Relaxed structures from a DFT study of Ta at the (20-21)[1-210] symmetric tilt grain boundary in hcp Ru

They can include metastable forms and reference structures, such as a clean host or a free molecule. Learned potentials proposed many of the starting structures, and made any amorphous part.

A periodic cell (Ru131Ta), relaxed in r2SCAN with the first 18 atoms held:
132
Lattice="8.1123 0 0 -4.0562 8.8405 0 0 0 25.0707" pbc="T T T"
Ru 1.352 1.648 0
Ru 4.056 1.648 0
Ru 6.76 1.648 0
Ru -1.352 8.221 0
Ru 1.352 8.221 0
Ru 4.056 8.221 0
Ru -1.352 4.112 1.175
Ru 1.352 4.112 1.175
Ru 4.056 4.112 1.175
Ru -2.704 6.351 1.331
Ru 0 6.351 1.331
Ru 2.704 6.351 1.331
Ru -2.704 6.351 23.74
Ru 0 6.351 23.74
Ru 2.704 6.351 23.74
Ru -1.352 4.112 23.895
Ru 1.352 4.112 23.895
Ru 4.056 4.112 23.895
Ru 1.349 0.003 2.202
Ru 4.055 0.003 2.204
Ru 6.756 0.002 2.204
Ru -0.001 2.245 2.361
Ru 2.705 2.246 2.36
Ru 5.408 2.249 2.373
Ru -0.003 4.713 3.385
Ru 2.704 4.713 3.385
Ru 5.407 4.712 3.382
Ru -1.354 6.994 3.515
Ru 1.351 6.99 3.519
Ru 4.057 6.993 3.516
Ru -0.002 0.613 4.477
Ru 2.699 0.613 4.476
Ru 5.405 0.606 4.477
Ru 6.755 2.859 4.65
Ru 1.352 2.863 4.657
Ru 4.061 2.859 4.65
Ru -1.36 5.352 5.613
Ru 1.347 5.351 5.619
Ru 4.054 5.353 5.613
Ru -2.704 7.611 5.802
Ru 0.004 7.615 5.79
Ru 2.7 7.615 5.789
Ru 1.348 1.23 6.728
Ru 4.052 1.219 6.731
Ru 6.755 1.218 6.732
Ru -0.003 3.477 6.887
Ru 2.707 3.477 6.887
Ru 5.408 3.477 6.925
Ru -2.708 5.982 7.874
Ru -0.012 5.99 7.861
Ru 2.709 5.991 7.862
Ru -1.359 8.221 8.052
Ru 1.351 8.204 8.069
Ru 4.061 8.222 8.051
Ru -0.022 1.805 9.014
Ru 2.718 1.805 9.014
Ru 5.405 1.833 9.026
Ta 1.351 4.103 9.146
Ru -1.379 4.118 9.15
Ru 4.079 4.117 9.15
Ru -1.352 6.581 10.169
Ru 1.348 6.61 10.198
Ru 4.048 6.581 10.169
Ru 1.351 0.002 10.334
Ru -0.008 8.829 10.351
Ru 2.71 8.829 10.35
Ru 1.346 2.476 11.229
Ru 4.043 2.487 11.209
Ru 6.761 2.487 11.209
Ru -0.021 4.727 11.387
Ru 2.72 4.727 11.388
Ru 5.405 4.731 11.366
Ru 5.406 0.623 12.544
Ru -2.709 7.179 12.546
Ru -0.003 0.606 12.551
Ru 2.703 0.606 12.551
Ru -0.007 7.198 12.551
Ru 2.702 7.199 12.551
Ru 0 4.727 13.735
Ru 2.702 4.727 13.735
Ru 5.407 4.725 13.727
Ru 1.348 2.482 13.878
Ru 4.05 2.484 13.874
Ru 6.759 2.484 13.874
Ru -2.705 8.835 14.751
Ru 0 8.837 14.753
Ru 2.703 8.837 14.753
Ru -1.356 6.592 14.916
Ru 1.351 6.598 14.914
Ru 4.057 6.592 14.916
Ru -1.356 4.122 15.937
Ru 1.351 4.129 15.923
Ru 4.057 4.123 15.937
Ru -0.002 1.844 16.065
Ru 2.703 1.844 16.065
Ru 5.406 1.845 16.061
Ru -1.354 8.225 17.028
Ru 1.351 8.226 17.027
Ru 4.055 8.226 17.028
Ru -2.707 5.976 17.205
Ru -0.002 5.974 17.204
Ru 2.701 5.975 17.205
Ru 0.001 3.486 18.163
Ru 2.704 3.486 18.163
Ru 5.409 3.486 18.16
Ru 1.349 1.228 18.347
Ru 4.053 1.227 18.347
Ru 6.758 1.227 18.347
Ru -2.704 7.61 19.273
Ru 0.001 7.609 19.273
Ru 2.704 7.609 19.273
Ru -1.355 5.351 19.459
Ru 1.35 5.35 19.459
Ru 4.053 5.351 19.459
Ru 1.352 2.862 20.415
Ru 4.056 2.862 20.415
Ru 6.761 2.862 20.415
Ru -0.002 0.612 20.594
Ru 2.703 0.612 20.594
Ru 5.407 0.612 20.594
Ru -1.353 6.992 21.555
Ru 1.351 6.994 21.556
Ru 4.055 6.993 21.555
Ru -0.001 4.712 21.685
Ru 2.703 4.712 21.685
Ru 5.407 4.712 21.685
Ru -0.001 2.246 22.707
Ru 2.703 2.246 22.707
Ru 5.407 2.247 22.707
Ru 1.35 0.003 22.868
Ru 4.054 0.003 22.868
Ru 6.758 0.002 22.868

A slab (Ru131Ta), relaxed in r2SCAN with the first 18 atoms held:
132
Lattice="8.1123 0 0 -4.0562 8.8405 0 0 0 36.81" pbc="T T F"
Ru -2.703 6.355 17.641
Ru 0.001 6.355 17.641
Ru 2.705 6.355 17.641
Ru -1.351 4.115 17.792
Ru 1.353 4.115 17.792
Ru 4.057 4.115 17.792
Ru 1.353 1.653 18.969
Ru 4.057 1.653 18.969
Ru 6.761 1.653 18.969
Ru -1.351 8.226 18.97
Ru 1.353 8.226 18.97
Ru 4.057 8.226 18.97
Ru -1.351 4.113 20.148
Ru 1.353 4.113 20.148
Ru 4.057 4.113 20.148
Ru -2.703 6.352 20.296
Ru 0.001 6.352 20.296
Ru 2.705 6.352 20.296
Ru 0.002 0.597 6.504
Ru 2.688 0.619 6.492
Ru 5.427 0.619 6.493
Ta 0.007 7.127 6.585
Ru -2.7 7.211 6.673
Ru 2.705 7.212 6.672
Ru 0.001 4.691 7.579
Ru 2.693 4.714 7.553
Ru 5.423 4.712 7.554
Ru 1.357 2.485 7.722
Ru 4.06 2.469 7.72
Ru 6.764 2.484 7.722
Ru -2.697 8.81 8.627
Ru 0.001 8.801 8.622
Ru 2.701 8.81 8.628
Ru 4.056 6.558 8.838
Ru -1.367 6.576 8.856
Ru 1.367 6.577 8.857
Ru -1.357 4.112 9.769
Ru 1.359 4.113 9.769
Ru 4.057 4.112 9.762
Ru 0.002 1.843 9.942
Ru 2.702 1.866 9.948
Ru 5.413 1.866 9.948
Ru -1.351 8.22 10.922
Ru 1.353 8.22 10.922
Ru 4.058 8.219 10.924
Ru -2.705 5.956 11.108
Ru 0.001 5.953 11.1
Ru 2.708 5.956 11.109
Ru 0.002 3.483 12.05
Ru 2.705 3.484 12.05
Ru 5.412 3.483 12.051
Ru 1.352 1.229 12.226
Ru 4.055 1.23 12.227
Ru 6.759 1.229 12.226
Ru -2.703 7.61 13.176
Ru 0.002 7.609 13.174
Ru 2.706 7.61 13.177
Ru -1.355 5.348 13.359
Ru 1.352 5.348 13.359
Ru 4.055 5.349 13.35
Ru 1.354 2.862 14.298
Ru 4.058 2.865 14.298
Ru 6.762 2.862 14.298
Ru 0.001 0.611 14.487
Ru 2.705 0.612 14.486
Ru 5.408 0.612 14.486
Ru -1.352 6.995 15.45
Ru 1.352 6.995 15.45
Ru 4.056 6.994 15.446
Ru 0.001 4.712 15.584
Ru 2.703 4.711 15.584
Ru 5.412 4.712 15.584
Ru 0 2.248 16.6
Ru 2.705 2.249 16.599
Ru 5.409 2.249 16.6
Ru 1.351 0.006 16.762
Ru 4.055 0.006 16.762
Ru 6.76 0.006 16.762
Ru 1.351 0.005 21.171
Ru 4.055 0.005 21.171
Ru 6.759 0.005 21.171
Ru 0 2.25 21.343
Ru 2.704 2.25 21.343
Ru 5.408 2.25 21.343
Ru 0.001 4.718 22.356
Ru 2.705 4.718 22.356
Ru 5.409 4.718 22.356
Ru -1.352 6.998 22.492
Ru 1.352 6.998 22.492
Ru 4.056 6.997 22.491
Ru -0.001 0.612 23.452
Ru 2.703 0.612 23.452
Ru 5.408 0.612 23.452
Ru 1.353 2.864 23.626
Ru 4.057 2.864 23.626
Ru 6.761 2.864 23.626
Ru -1.353 5.35 24.587
Ru 1.351 5.35 24.587
Ru 4.055 5.35 24.587
Ru -2.703 7.605 24.768
Ru 0.001 7.605 24.768
Ru 2.705 7.605 24.768
Ru 1.351 1.231 25.696
Ru 4.055 1.231 25.696
Ru 6.76 1.231 25.696
Ru 0 3.495 25.881
Ru 2.704 3.495 25.881
Ru 5.408 3.495 25.881
Ru -2.704 5.972 26.867
Ru 0 5.972 26.867
Ru 2.704 5.972 26.867
Ru -1.352 8.244 27.046
Ru 1.353 8.244 27.046
Ru 4.057 8.244 27.046
Ru -0.001 1.856 27.968
Ru 2.703 1.856 27.968
Ru 5.407 1.856 27.968
Ru -1.352 4.096 28.169
Ru 1.352 4.096 28.169
Ru 4.056 4.096 28.169
Ru -1.349 6.604 29.091
Ru 1.356 6.603 29.091
Ru 4.06 6.603 29.091
Ru -2.702 8.825 29.239
Ru 0.002 8.825 29.239
Ru 2.706 8.825 29.239
Ru 1.35 2.49 30.113
Ru 4.054 2.49 30.113
Ru 6.758 2.49 30.113
Ru 0 4.704 30.305
Ru 2.704 4.704 30.305
Ru 5.408 4.704 30.305

A slab (Ru131Ta), relaxed in r2SCAN with the first 18 atoms held:
132
Lattice="8.1123 0 0 -4.0562 8.8405 0 0 0 36.81" pbc="T T F"
Ru -2.703 6.355 17.641
Ru 0.001 6.355 17.641
Ru 2.705 6.355 17.641
Ru -1.351 4.115 17.792
Ru 1.353 4.115 17.792
Ru 4.057 4.115 17.792
Ru 1.353 1.653 18.969
Ru 4.057 1.653 18.969
Ru 6.761 1.653 18.969
Ru -1.351 8.226 18.97
Ru 1.353 8.226 18.97
Ru 4.057 8.226 18.97
Ru -1.351 4.113 20.148
Ru 1.353 4.113 20.148
Ru 4.057 4.113 20.148
Ru -2.703 6.352 20.296
Ru 0.001 6.352 20.296
Ru 2.705 6.352 20.296
Ru 0.002 0.578 6.501
Ru 2.706 0.578 6.501
Ru 5.41 0.578 6.501
Ru -2.704 7.206 6.694
Ru 0 7.206 6.694
Ru 2.704 7.206 6.694
Ru 0.004 4.697 7.568
Ru 2.708 4.697 7.568
Ru 5.412 4.697 7.568
Ru 1.357 2.476 7.721
Ru 4.061 2.475 7.721
Ru 6.765 2.476 7.721
Ru -2.702 8.809 8.639
Ru 0.002 8.809 8.639
Ru 2.706 8.809 8.639
Ru -1.352 6.568 8.838
Ru 1.352 6.568 8.837
Ru 4.056 6.568 8.838
Ru -1.35 4.12 9.763
Ru 1.354 4.12 9.763
Ru 4.058 4.12 9.763
Ru 0.002 1.85 9.946
Ru 2.706 1.85 9.946
Ru 5.41 1.85 9.946
Ru -1.35 8.213 10.924
Ru 1.354 8.213 10.924
Ru 4.058 8.213 10.924
Ru -2.703 5.948 11.105
Ru 0.002 5.947 11.105
Ru 2.706 5.947 11.105
Ru 0.003 3.477 12.048
Ru 2.707 3.477 12.048
Ru 5.411 3.477 12.048
Ru 1.352 1.223 12.227
Ru 4.056 1.223 12.227
Ru 6.76 1.223 12.227
Ru -2.702 7.603 13.176
Ru 0.002 7.603 13.176
Ru 2.706 7.603 13.176
Ru -1.353 5.342 13.356
Ru 1.351 5.342 13.356
Ru 4.055 5.342 13.356
Ru 1.354 2.858 14.298
Ru 4.058 2.858 14.298
Ru 6.762 2.858 14.298
Ru 0.001 0.609 14.487
Ru 2.705 0.608 14.487
Ru 5.409 0.609 14.487
Ru -1.352 6.991 15.448
Ru 1.353 6.992 15.449
Ru 4.057 6.991 15.448
Ru 0.001 4.708 15.584
Ru 2.705 4.708 15.584
Ru 5.409 4.708 15.584
Ru 0.001 2.247 16.599
Ru 2.705 2.247 16.599
Ru 5.409 2.248 16.599
Ru 1.351 0.004 16.762
Ru 4.056 0.004 16.762
Ru 6.76 0.004 16.762
Ru 1.351 0.004 21.171
Ru 4.057 0.004 21.172
Ru 6.758 0.004 21.173
Ru -0.001 2.248 21.34
Ru 2.705 2.248 21.339
Ru 5.408 2.25 21.349
Ru 0 4.718 22.357
Ru 2.705 4.717 22.357
Ru 5.409 4.716 22.355
Ru -1.352 6.997 22.49
Ru 1.352 6.994 22.493
Ru 4.056 6.996 22.49
Ru 5.407 0.606 23.449
Ru 0.001 0.613 23.451
Ru 2.701 0.613 23.451
Ru 1.352 2.865 23.629
Ru 4.06 2.862 23.627
Ru 6.758 2.862 23.626
Ru -1.355 5.35 24.588
Ru 1.35 5.346 24.594
Ru 4.055 5.35 24.588
Ru -2.703 7.606 24.768
Ru 0.003 7.608 24.76
Ru 2.703 7.609 24.76
Ru 1.351 1.235 25.697
Ru 4.06 1.219 25.702
Ru 6.755 1.219 25.702
Ru -0.005 3.483 25.866
Ru 2.708 3.484 25.866
Ru 5.408 3.486 25.892
Ru -2.705 5.979 26.869
Ru -0.016 5.984 26.863
Ru 2.718 5.985 26.863
Ru -1.358 8.234 27.044
Ru 4.062 8.234 27.043
Ru 1.352 8.21 27.058
Ru -0.014 1.822 27.977
Ru 2.715 1.822 27.978
Ru 5.407 1.828 27.969
Ru -1.374 4.082 28.194
Ta 1.352 4.087 28.222
Ru 4.076 4.083 28.194
Ru -1.352 6.589 29.095
Ru 1.355 6.603 29.136
Ru 4.063 6.589 29.095
Ru -2.704 8.827 29.251
Ru 0.001 8.806 29.253
Ru 2.705 8.806 29.253
Ru 4.06 2.474 30.12
Ru 6.752 2.473 30.122
Ru 1.35 2.432 30.172
Ru 5.408 4.699 30.321
Ru -0.032 4.695 30.358
Ru 2.736 4.698 30.358

A slab (Ru131Ta), relaxed in r2SCAN with the first 18 atoms held:
132
Lattice="8.1123 0 0 -4.0562 8.8405 0 0 0 36.81" pbc="T T F"
Ru -2.703 6.355 17.641
Ru 0.001 6.355 17.641
Ru 2.705 6.355 17.641
Ru -1.351 4.115 17.792
Ru 1.353 4.115 17.792
Ru 4.057 4.115 17.792
Ru 1.353 1.653 18.969
Ru 4.057 1.653 18.969
Ru 6.761 1.653 18.969
Ru -1.351 8.226 18.97
Ru 1.353 8.226 18.97
Ru 4.057 8.226 18.97
Ru -1.351 4.113 20.148
Ru 1.353 4.113 20.148
Ru 4.057 4.113 20.148
Ru -2.703 6.352 20.296
Ru 0.001 6.352 20.296
Ru 2.705 6.352 20.296
Ru 0.001 0.593 6.503
Ru 2.705 0.593 6.503
Ru 5.409 0.594 6.503
Ru -2.705 7.221 6.695
Ru -0.001 7.221 6.695
Ru 2.703 7.221 6.695
Ru 0.003 4.712 7.569
Ru 2.707 4.712 7.569
Ru 5.411 4.712 7.569
Ru 1.356 2.49 7.722
Ru 4.06 2.49 7.722
Ru 6.764 2.49 7.722
Ru -2.704 8.823 8.641
Ru 0.001 8.823 8.641
Ru 2.705 8.823 8.641
Ru -1.353 6.582 8.839
Ru 1.351 6.582 8.839
Ru 4.055 6.582 8.839
Ru -1.351 4.133 9.764
Ru 1.353 4.133 9.764
Ru 4.057 4.133 9.764
Ru 0 1.863 9.947
Ru 2.705 1.863 9.947
Ru 5.409 1.863 9.947
Ru -1.351 8.225 10.925
Ru 1.353 8.225 10.925
Ru 4.057 8.225 10.925
Ru -2.704 5.959 11.106
Ru 0.001 5.959 11.106
Ru 2.705 5.959 11.106
Ru 0.002 3.487 12.049
Ru 2.706 3.487 12.049
Ru 5.41 3.487 12.049
Ru 1.351 1.233 12.228
Ru 4.055 1.233 12.229
Ru 6.76 1.233 12.229
Ru -2.703 7.612 13.177
Ru 0.001 7.612 13.177
Ru 2.705 7.612 13.177
Ru -1.354 5.35 13.356
Ru 1.35 5.35 13.357
Ru 4.054 5.35 13.356
Ru 1.353 2.865 14.298
Ru 4.057 2.865 14.298
Ru 6.761 2.865 14.298
Ru 0 0.615 14.487
Ru 2.704 0.615 14.487
Ru 5.408 0.615 14.487
Ru -1.352 6.997 15.449
Ru 1.352 6.997 15.449
Ru 4.056 6.997 15.449
Ru 0.001 4.714 15.583
Ru 2.705 4.714 15.583
Ru 5.409 4.714 15.585
Ru 0.001 2.25 16.599
Ru 2.705 2.25 16.599
Ru 5.409 2.25 16.599
Ru 1.351 0.007 16.762
Ru 4.055 0.007 16.763
Ru 6.76 0.007 16.763
Ru 1.351 0.004 21.171
Ru 4.056 0.004 21.172
Ru 6.759 0.005 21.172
Ru 0 2.25 21.343
Ru 2.704 2.249 21.343
Ru 5.408 2.251 21.347
Ru -0.002 4.717 22.354
Ru 2.707 4.717 22.354
Ru 5.409 4.723 22.363
Ru -1.352 7 22.49
Ru 1.352 6.997 22.494
Ru 4.056 7 22.49
Ru -0.001 0.611 23.452
Ru 2.703 0.611 23.451
Ru 5.407 0.614 23.454
Ru 1.353 2.863 23.63
Ru 4.057 2.863 23.623
Ru 6.762 2.863 23.623
Ru -1.355 5.349 24.582
Ru 1.35 5.35 24.591
Ru 4.056 5.349 24.582
Ru -2.703 7.606 24.765
Ru 0.001 7.606 24.769
Ru 2.704 7.606 24.769
Ru 1.351 1.221 25.702
Ru 4.052 1.239 25.697
Ru 6.763 1.24 25.696
Ru 0.001 3.489 25.884
Ru 2.703 3.49 25.884
Ru 5.408 3.493 25.883
Ru -2.705 5.962 26.866
Ru -0.018 5.963 26.852
Ru 2.721 5.963 26.852
Ru -1.343 8.227 27.052
Ru 1.352 8.229 27.051
Ru 4.046 8.227 27.053
Ru 5.406 1.848 27.962
Ru 0 1.863 27.956
Ru 2.702 1.864 27.955
Ru -1.354 4.102 28.178
Ru 1.351 4.096 28.185
Ru 4.057 4.101 28.178
Ru -1.36 6.606 29.118
Ru 4.069 6.605 29.118
Ru 4.027 0.039 29.247
Ru 6.788 0.04 29.246
Ta 1.356 6.594 29.168
Ru -2.705 8.828 29.229
Ru 1.35 2.474 30.116
Ru 4.067 2.479 30.127
Ru 6.748 2.479 30.127
Ru 5.408 4.694 30.315
Ru -0.03 4.654 30.354
Ru 2.732 4.653 30.355
